Relaxed point defects in Mg2CdO3 (P-3m1)

Each is one defect in a periodic cell, named by the atoms that it adds and removes. Nearby atoms may have rearranged, and its site needn't be the most stable one. Unless it was free, the lattice is the bulk crystal's, which may come from another functional.

One O vacancy (Cd16Mg32O47), relaxed in r2SCAN:
95
Lattice="-9.2391 -5.3342 0 7.6992 -2.6671 -7.7022 9.2391 5.3342 15.4044" pbc="T T T"
O 4.615 -4.441 -6.209
Mg 3.074 -3.559 -5.064
Mg -1.534 -6.22 -5.033
O 4.599 -2.679 -3.869
O -0.028 -5.35 -3.798
O -3.046 -5.35 -3.796
O 7.702 -2.63 -3.796
Mg 1.536 -4.447 -2.65
Mg -1.538 -4.314 -2.717
Mg 6.049 -1.842 -2.712
Mg 3.057 -1.781 -2.65
O 3.076 -3.558 -1.507
O -3.07 -3.547 -1.523
O -0.008 -3.546 -1.52
O 6.149 -3.547 -1.512
O 1.542 -0.891 -1.487
O 4.622 -0.902 -1.512
Cd 7.7 -2.513 -0.083
Cd 6.293 -0.077 -0.083
Cd 9.103 -0.078 -0.083
Cd -4.605 -2.682 -0.005
Cd -1.538 -2.688 0.017
Cd 1.524 -2.69 -0.003
Cd 4.629 -2.662 0.013
Cd 0.005 0.002 0.009
Cd 3.101 -0.009 -0.001
Cd 12.291 -0.002 -0.003
O -4.582 -4.466 1.451
O 1.501 -4.468 1.455
O -7.691 -4.443 1.515
O 4.603 -4.449 1.49
O -0.001 -1.76 1.51
O 3.068 -1.791 1.49
O -1.538 -4.402 1.564
O 6.126 -1.797 1.562
Mg -6.13 -3.563 2.62
Mg -3.073 -3.567 2.64
Mg -0.003 -3.565 2.647
Mg 3.068 -3.563 2.638
Mg 6.161 -3.541 2.638
Mg -1.548 -0.905 2.636
Mg 1.549 -0.906 2.628
Mg 4.633 -0.895 2.638
Mg 10.769 -0.888 2.647
Mg 7.702 -0.888 2.652
O -4.625 -2.677 3.839
O 1.537 -2.669 3.843
O 3.104 -0.011 3.824
O 4.607 -2.674 3.867
O -1.542 -2.648 3.867
O 6.16 0.002 3.871
O 9.244 0.003 3.873
Mg 1.654 0.825 4.985
Mg -3.093 -1.797 5.052
Mg -0.002 -1.778 5.058
Mg 3.093 -1.799 5.051
Mg 6.162 -1.777 5.059
Mg 4.646 0.88 5.054
Mg 7.704 0.892 5.058
Mg 10.774 0.886 5.057
Mg 13.847 0.911 5.051
O 1.552 -0.885 6.179
O 4.615 -0.888 6.216
O 7.701 -0.888 6.219
O 3.084 1.766 6.182
O 6.159 1.781 6.215
O 9.238 1.783 6.211
O 12.31 1.773 6.21
Cd 4.623 -2.665 7.704
Cd -1.537 -2.644 7.701
Cd 1.534 -2.647 7.697
Cd 3.062 0.012 7.719
Cd 6.163 0.003 7.711
Cd 9.242 0.002 7.706
O 3.081 -1.784 9.196
O 6.165 -1.775 9.223
O 0 -1.735 9.154
O 4.634 0.88 9.212
O 7.705 0.895 9.217
O 10.773 0.885 9.206
O 1.578 0.869 9.267
Mg 1.534 -0.878 10.342
Mg 4.602 -0.889 10.339
Mg 6.149 1.794 10.331
Mg 9.248 1.806 10.323
O 4.617 2.666 11.545
O 7.702 2.694 11.526
O 10.767 2.668 11.541
O 0.002 0 11.573
O 3.095 -0.011 11.569
Mg 1.545 0.892 12.76
Mg 4.618 0.887 12.76
Mg 9.244 3.584 12.757
O 3.084 1.775 13.913
O 7.698 4.441 13.918
